Relaxed structures from a DFT study of the C vacancy at the perfect 60° dislocation in C (Fd-3m)

They can include metastable forms and reference structures, such as a clean host or a free molecule. Learned potentials proposed many of the starting structures, and made any amorphous part.

The defect in the dipole's cell (C575), relaxed in r2SCAN:
575
Lattice="12.0139 -12.4428 -0.6618 14.2418 12.4428 0.4701 0 0 10.0687" pbc="T T T"
C 11.353 -0.291 -0.093
C 12.967 -10.644 0.015
C 10.111 -10.101 0.032
C 14.5 -10.136 0.037
C 10.18 -2.404 0.029
C 14.495 -2.35 0.03
C 11.558 -1.852 -0.006
C 15.918 -1.8 0.04
C 15.653 -0.255 -0.03
C 16.986 0.301 -0.018
C 10.234 -8.563 0.081
C 14.61 -8.585 0.071
C 11.699 -8.053 0.07
C 16.132 -8.089 0.107
C 11.739 -6.509 0.084
C 16.151 -6.505 0.115
C 8.88 -6.013 0.137
C 13.193 -5.988 0.079
C 8.87 -4.51 0.124
C 13.162 -4.435 0.065
C 17.617 -4.361 0.144
C 10.268 -3.951 0.077
C 14.602 -3.905 0.069
C 7.423 -2.122 0.138
C 7.445 -6.499 0.207
C 17.645 -5.974 0.158
C 19.119 -3.781 0.193
C 19.059 -2.149 0.181
C 7.207 -0.682 0.196
C 6.018 -4.05 0.316
C 20.801 -1.653 0.309
C 4.585 -4.483 0.381
C 6.041 -2.591 0.353
C 25.486 -0.262 0.42
C 21.145 -0.098 0.367
C 22.656 0.317 0.418
C 3.328 -1.869 0.515
C 22.867 1.863 0.505
C 3.566 -0.317 0.626
C 0.75 0.253 0.628
C 5.079 0.117 0.691
C 20.173 2.569 0.699
C 20.228 4.023 0.722
C 21.661 4.457 0.652
C 5.435 1.657 0.752
C 18.811 6.467 0.825
C 7.208 2.149 0.907
C 7.143 3.773 0.887
C 8.648 4.353 0.935
C 17.408 4.435 0.909
C 8.618 5.964 0.917
C 17.389 5.963 0.892
C 19.048 0.623 1.003
C 18.82 2.064 1.035
C 11.662 3.889 1.008
C 16.001 3.918 0.987
C 13.105 4.419 1.006
C 13.069 5.973 0.986
C 10.11 6.496 0.955
C 14.521 6.492 0.973
C 14.552 8.037 0.98
C 10.124 8.083 0.959
C 16.011 8.545 0.96
C 11.643 8.576 0.989
C 11.744 10.13 1.018
C 16.111 10.09 1
C 13.274 10.634 1.035
C 9.237 -0.341 1.148
C 10.592 0.221 1.138
C 10.342 1.779 1.051
C 14.703 1.831 1.099
C 11.771 2.331 1.055
C 16.077 2.375 1.071
C 13.514 -0.27 1.2
C 14.9 0.271 1.194
C 10.789 -10.63 1.274
C 12.286 -10.118 1.281
C 12.403 -8.572 1.318
C 13.894 -8.06 1.329
C 13.926 -6.504 1.34
C 11.022 -5.995 1.35
C 10.998 -4.455 1.337
C 15.369 -4.413 1.347
C 12.415 -3.921 1.316
C 12.313 -2.366 1.274
C 16.734 -2.295 1.34
C 9.449 -1.92 1.284
C 13.717 -1.83 1.265
C 17.84 -0.146 1.289
C 9.553 -8.038 1.363
C 9.589 -6.517 1.38
C 18.395 -6.506 1.442
C 15.404 -5.985 1.359
C 8.167 -4.051 1.411
C 16.837 -3.862 1.374
C 8.131 -2.584 1.355
C 18.21 -1.683 1.376
C 6.73 -6.006 1.508
C 6.737 -4.53 1.523
C 19.877 -4.319 1.482
C 21.406 -3.82 1.545
C 21.482 -2.242 1.575
C 23.077 -1.772 1.621
C 20.508 0.509 1.615
C 3.893 -3.947 1.679
C 3.959 -2.428 1.731
C 5.364 -2.013 1.696
C 23.311 -0.228 1.668
C 24.829 0.267 1.69
C 22.265 2.41 1.819
C 7.132 -0.621 1.895
C 5.661 -0.497 1.931
C 1.411 -0.277 1.878
C 2.936 0.224 1.904
C 20.847 1.992 1.856
C 22.353 3.93 1.871
C 3.168 1.766 1.956
C 4.768 2.238 2.007
C 4.85 3.812 2.04
C 19.522 4.508 2.038
C 19.527 5.986 2.049
C 6.384 4.308 2.112
C 8.044 1.681 2.231
C 9.427 3.85 2.225
C 18.112 3.993 2.18
C 10.896 4.401 2.248
C 15.267 4.438 2.246
C 10.858 5.974 2.229
C 15.239 5.977 2.222
C 7.867 6.494 2.151
C 12.334 6.491 2.241
C 16.67 6.493 2.176
C 12.361 8.049 2.247
C 16.699 8.017 2.191
C 8.344 0.15 2.304
C 12.544 1.814 2.346
C 16.823 1.888 2.347
C 9.528 2.282 2.267
C 13.947 2.351 2.333
C 18.154 2.486 2.289
C 13.849 3.905 2.275
C 13.849 8.559 2.25
C 13.956 10.107 2.282
C 15.447 10.618 2.283
C 11.351 -0.29 2.434
C 12.739 0.252 2.425
C 12.965 -10.644 2.531
C 14.499 -2.343 2.55
C 11.558 -1.852 2.518
C 15.706 -0.238 2.496
C 17.094 0.338 2.498
C 10.138 -10.104 2.555
C 14.497 -10.135 2.553
C 10.246 -8.561 2.599
C 14.609 -8.585 2.588
C 11.705 -8.051 2.588
C 16.131 -8.089 2.624
C 11.742 -6.507 2.601
C 16.15 -6.506 2.632
C 13.195 -5.987 2.596
C 13.163 -4.432 2.583
C 10.271 -3.952 2.6
C 14.605 -3.902 2.587
C 10.182 -2.404 2.551
C 7.386 -2.041 2.567
C 15.93 -1.792 2.561
C 7.451 -6.497 2.726
C 8.886 -6.014 2.663
C 17.644 -5.975 2.675
C 8.875 -4.515 2.652
C 17.615 -4.365 2.661
C 19.117 -3.785 2.708
C 19.056 -2.158 2.694
C 6.022 -4.024 2.828
C 20.789 -1.67 2.827
C 4.588 -4.462 2.897
C 6.041 -2.55 2.855
C 25.492 -0.262 2.938
C 21.089 -0.129 2.875
C 22.662 0.313 2.931
C 3.335 -1.868 3.038
C 22.92 1.86 3.035
C 0.748 0.252 3.145
C 3.59 -0.322 3.158
C 5.179 0.119 3.228
C 20.22 2.544 3.217
C 20.241 4.02 3.24
C 21.673 4.458 3.171
C 5.468 1.659 3.274
C 18.811 6.494 3.343
C 7.203 2.143 3.425
C 7.145 3.772 3.407
C 17.387 4.512 3.433
C 8.618 5.964 3.435
C 17.377 6.007 3.416
C 18.876 2.037 3.539
C 11.661 3.889 3.528
C 15.994 3.942 3.504
C 8.648 4.353 3.454
C 13.104 4.42 3.526
C 13.068 5.974 3.504
C 10.111 6.495 3.473
C 14.52 6.494 3.491
C 14.552 8.039 3.499
C 10.127 8.08 3.477
C 16.011 8.547 3.477
C 11.646 8.575 3.507
C 11.751 10.128 3.536
C 16.113 10.091 3.521
C 10.547 0.222 3.646
C 10.334 1.776 3.57
C 14.708 1.841 3.613
C 11.769 2.329 3.576
C 16.08 2.395 3.578
C 13.277 10.633 3.553
C 9.151 -0.36 3.658
C 13.522 -0.264 3.71
C 14.91 0.279 3.703
C 10.803 -10.63 3.798
C 12.293 -10.119 3.803
C 12.406 -8.571 3.838
C 13.895 -8.059 3.847
C 12.419 -3.918 3.834
C 12.318 -2.363 3.792
C 9.431 -1.903 3.793
C 13.722 -1.826 3.781
C 17.914 -0.16 3.828
C 9.566 -8.033 3.881
C 9.598 -6.517 3.898
C 13.928 -6.503 3.858
C 11.027 -5.992 3.868
C 15.405 -5.984 3.877
C 11.003 -4.453 3.854
C 15.371 -4.412 3.865
C 8.15 -4.008 3.913
C 16.839 -3.861 3.891
C 8.097 -2.495 3.857
C 16.739 -2.293 3.857
C 18.221 -1.691 3.894
C 18.395 -6.505 3.96
C 6.736 -5.991 4.019
C 6.737 -4.513 4.035
C 19.878 -4.319 3.999
C 21.409 -3.823 4.063
C 21.488 -2.249 4.091
C 23.081 -1.776 4.136
C 3.9 -3.934 4.199
C 5.408 -2.002 4.222
C 23.315 -0.233 4.184
C 24.834 0.265 4.208
C 20.599 0.491 4.159
C 19.129 0.618 4.205
C 3.98 -2.416 4.254
C 22.306 2.42 4.335
C 1.407 -0.277 4.392
C 2.926 0.224 4.414
C 20.907 2.01 4.366
C 22.373 3.939 4.387
C 5.757 -0.528 4.509
C 3.165 1.766 4.468
C 4.768 2.241 4.521
C 19.529 4.533 4.538
C 4.849 3.814 4.556
C 6.384 4.31 4.629
C 19.532 6.006 4.558
C 18.143 2.588 4.731
C 9.425 3.847 4.744
C 18.102 4.053 4.666
C 10.858 5.973 4.747
C 15.241 5.984 4.744
C 7.867 6.495 4.668
C 16.67 6.511 4.701
C 16.701 8.029 4.714
C 8.044 1.659 4.76
C 16.832 1.917 4.841
C 9.527 2.275 4.786
C 13.856 3.909 4.797
C 10.895 4.399 4.766
C 15.272 4.444 4.768
C 12.334 6.492 4.76
C 12.361 8.049 4.766
C 13.849 8.559 4.77
C 13.955 10.108 4.801
C 15.444 10.617 4.8
C 11.357 -0.288 4.946
C 8.399 0.109 4.894
C 12.752 0.257 4.936
C 12.558 1.816 4.868
C 13.971 2.356 4.856
C 11.561 -1.848 5.031
C 15.682 -0.227 4.996
C 17.035 0.337 4.988
C 12.969 -10.644 5.053
C 10.142 -10.103 5.08
C 14.501 -10.137 5.073
C 10.249 -8.56 5.119
C 14.61 -8.585 5.106
C 11.707 -8.05 5.107
C 16.132 -8.089 5.142
C 11.744 -6.506 5.12
C 13.196 -5.985 5.114
C 13.166 -4.43 5.101
C 10.272 -3.946 5.112
C 14.607 -3.898 5.105
C 10.183 -2.399 5.065
C 14.503 -2.339 5.067
C 15.931 -1.785 5.074
C 7.458 -6.482 5.238
C 16.152 -6.505 5.15
C 8.889 -6.003 5.17
C 17.645 -5.974 5.193
C 8.876 -4.502 5.158
C 17.618 -4.361 5.179
C 19.121 -3.782 5.226
C 19.063 -2.154 5.208
C 7.425 -2.116 5.172
C 7.208 -0.677 5.231
C 20.814 -1.666 5.344
C 4.586 -4.462 5.415
C 6.021 -4.037 5.351
C 6.043 -2.583 5.387
C 21.173 -0.124 5.398
C 25.488 -0.263 5.461
C 22.681 0.308 5.461
C 3.328 -1.867 5.551
C 22.927 1.861 5.558
C 3.565 -0.316 5.661
C 5.079 0.117 5.726
C 0.751 0.252 5.666
C 20.249 2.592 5.666
C 20.257 4.055 5.733
C 21.684 4.477 5.678
C 5.434 1.658 5.787
C 19.066 0.694 5.893
C 7.208 2.15 5.942
C 18.877 2.143 5.915
C 7.143 3.773 5.922
C 17.383 6.01 5.94
C 18.812 6.502 5.859
C 11.665 3.89 6.045
C 16.018 3.944 6.029
C 8.648 4.353 5.971
C 13.107 4.42 6.044
C 17.405 4.514 5.951
C 8.618 5.964 5.953
C 13.07 5.975 6.023
C 10.11 6.496 5.992
C 14.521 6.495 6.011
C 14.552 8.039 6.018
C 10.126 8.081 5.996
C 16.011 8.549 5.998
C 11.644 8.576 6.026
C 16.11 10.092 6.037
C 10.345 1.78 6.088
C 14.756 1.844 6.15
C 11.776 2.332 6.094
C 16.155 2.407 6.113
C 11.746 10.128 6.057
C 13.275 10.633 6.074
C 9.239 -0.339 6.184
C 13.536 -0.258 6.236
C 10.594 0.223 6.174
C 14.938 0.29 6.231
C 10.796 -10.629 6.322
C 12.29 -10.118 6.324
C 12.32 -2.359 6.309
C 9.451 -1.917 6.319
C 13.729 -1.819 6.3
C 17.892 -0.099 6.274
C 12.405 -8.57 6.356
C 13.896 -8.058 6.365
C 9.558 -8.034 6.397
C 9.593 -6.513 6.414
C 13.929 -6.5 6.376
C 11.025 -5.991 6.385
C 15.407 -5.98 6.395
C 11.002 -4.451 6.372
C 15.375 -4.405 6.381
C 8.171 -4.044 6.445
C 12.42 -3.915 6.351
C 16.846 -3.851 6.408
C 8.134 -2.578 6.39
C 16.752 -2.273 6.372
C 18.236 -1.655 6.398
C 18.395 -6.505 6.477
C 6.739 -5.987 6.538
C 19.877 -4.317 6.517
C 6.744 -4.518 6.557
C 21.405 -3.82 6.583
C 21.476 -2.241 6.614
C 20.487 0.536 6.597
C 3.893 -3.942 6.718
C 5.364 -2.011 6.732
C 23.072 -1.772 6.662
C 23.3 -0.23 6.716
C 24.827 0.267 6.735
C 3.959 -2.425 6.769
C 20.848 2.014 6.842
C 22.272 2.418 6.843
C 7.132 -0.62 6.931
C 1.412 -0.277 6.916
C 2.937 0.224 6.941
C 22.36 3.936 6.899
C 5.661 -0.496 6.966
C 3.168 1.765 6.992
C 4.768 2.237 7.042
C 19.544 4.569 7.041
C 4.85 3.812 7.075
C 6.384 4.308 7.147
C 19.539 6.022 7.071
C 18.399 2.581 7.248
C 18.157 4.038 7.174
C 7.867 6.495 7.186
C 16.673 6.5 7.222
C 16.7 8.021 7.235
C 8.344 0.15 7.339
C 8.044 1.681 7.265
C 9.528 2.282 7.301
C 9.427 3.85 7.26
C 13.859 3.906 7.312
C 10.896 4.401 7.283
C 15.278 4.437 7.285
C 10.858 5.974 7.265
C 15.243 5.978 7.262
C 12.335 6.492 7.278
C 12.361 8.049 7.284
C 13.85 8.559 7.288
C 13.956 10.107 7.32
C 15.447 10.618 7.321
C 12.558 1.815 7.379
C 17.005 1.913 7.435
C 13.972 2.352 7.369
C 11.357 -0.288 7.467
C 15.753 -0.207 7.529
C 12.749 0.255 7.458
C 17.179 0.385 7.536
C 12.966 -10.643 7.57
C 10.12 -10.102 7.597
C 14.498 -10.135 7.59
C 10.238 -8.561 7.636
C 14.61 -8.584 7.623
C 11.702 -8.051 7.624
C 11.742 -6.506 7.636
C 13.197 -5.983 7.631
C 13.168 -4.427 7.617
C 10.271 -3.952 7.635
C 14.613 -3.892 7.621
C 10.184 -2.404 7.585
C 14.513 -2.328 7.583
C 7.386 -2.04 7.602
C 11.561 -1.85 7.551
C 15.955 -1.769 7.594
C 16.132 -8.088 7.659
C 16.152 -6.503 7.667
C 8.882 -6.016 7.696
C 17.645 -5.972 7.71
C 8.874 -4.516 7.686
C 17.619 -4.357 7.695
C 19.117 -3.778 7.743
C 19.07 -2.136 7.73
C 7.445 -6.499 7.755
C 4.589 -4.465 7.935
C 6.022 -4.025 7.864
C 6.04 -2.551 7.891
C 20.752 -1.657 7.859
C 20.991 -0.1 7.907
C 25.489 -0.262 7.977
C 22.619 0.324 7.973
C 3.336 -1.87 8.075
C 22.881 1.865 8.072
C 20.062 2.566 8.051
C 3.591 -0.323 8.194
C 0.748 0.252 8.182
C 20.223 4.022 8.225
C 21.662 4.453 8.191
C 5.18 0.118 8.263
C 5.469 1.659 8.309
C 7.145 3.772 8.441
C 18.815 6.488 8.379
C 7.203 2.142 8.46
C 16.019 3.926 8.539
C 8.648 4.352 8.488
C 17.42 4.466 8.461
C 8.618 5.964 8.47
C 13.07 5.973 8.539
C 17.391 5.983 8.457
C 10.11 6.496 8.508
C 14.522 6.491 8.527
C 14.553 8.037 8.535
C 10.124 8.082 8.513
C 16.013 8.546 8.517
C 11.643 8.576 8.543
C 10.334 1.775 8.601
C 14.739 1.836 8.637
C 11.771 2.327 8.607
C 16.137 2.383 8.619
C 11.663 3.887 8.561
C 13.107 4.418 8.559
C 11.745 10.128 8.573
C 16.114 10.09 8.559
C 13.275 10.633 8.59
C 9.15 -0.362 8.691
C 13.529 -0.263 8.737
C 10.547 0.22 8.678
C 14.922 0.278 8.732
C 10.786 -10.629 8.832
C 12.286 -10.118 8.837
C 12.318 -2.363 8.823
C 9.43 -1.907 8.827
C 13.725 -1.825 8.813
C 12.402 -8.571 8.872
C 13.894 -8.058 8.881
C 9.546 -8.04 8.914
C 9.588 -6.522 8.932
C 13.928 -6.501 8.892
C 11.022 -5.996 8.902
C 15.407 -5.981 8.911
C 11.001 -4.455 8.888
C 15.374 -4.407 8.898
C 8.147 -4.016 8.948
C 12.419 -3.919 8.867
C 16.845 -3.852 8.925
C 8.095 -2.5 8.891
C 16.749 -2.277 8.893
C 18.243 -1.663 8.941
C 17.915 -0.105 8.911
C 18.395 -6.504 8.994
C 19.876 -4.316 9.033
C 6.728 -6.009 9.053
C 6.731 -4.525 9.07
C 21.403 -3.817 9.096
C 21.473 -2.235 9.124
C 3.901 -3.944 9.235
C 23.069 -1.77 9.169
C 23.289 -0.227 9.215
C 24.822 0.268 9.24
C 20.485 0.557 9.213
C 3.98 -2.422 9.29
C 5.408 -2.006 9.257
C 20.716 2.035 9.343
C 22.203 2.429 9.341
C 1.408 -0.277 9.426
C 2.927 0.224 9.449
C 22.338 3.933 9.416
C 5.757 -0.532 9.544
C 19.037 0.671 9.488
C 3.167 1.766 9.502
C 4.769 2.241 9.555
C 4.85 3.814 9.59
C 19.526 4.48 9.563
C 19.524 5.972 9.591
C 18.146 3.905 9.66
C 6.384 4.31 9.663
C 7.867 6.496 9.702
C 16.677 6.489 9.734
C 16.705 8.017 9.749
C 8.043 1.658 9.793
C 9.526 2.273 9.818
C 9.425 3.846 9.777
C 13.856 3.903 9.825
C 10.895 4.398 9.799
C 15.277 4.433 9.798
C 10.857 5.972 9.78
C 15.244 5.974 9.776
C 12.334 6.491 9.794
C 12.36 8.049 9.8
C 13.848 8.558 9.803
C 13.954 10.107 9.835
C 15.444 10.617 9.835
C 8.398 0.106 9.927
C 12.553 1.813 9.89
C 16.807 1.852 9.909
C 13.964 2.349 9.879
C 18.159 2.34 9.855
C 12.747 0.253 9.964
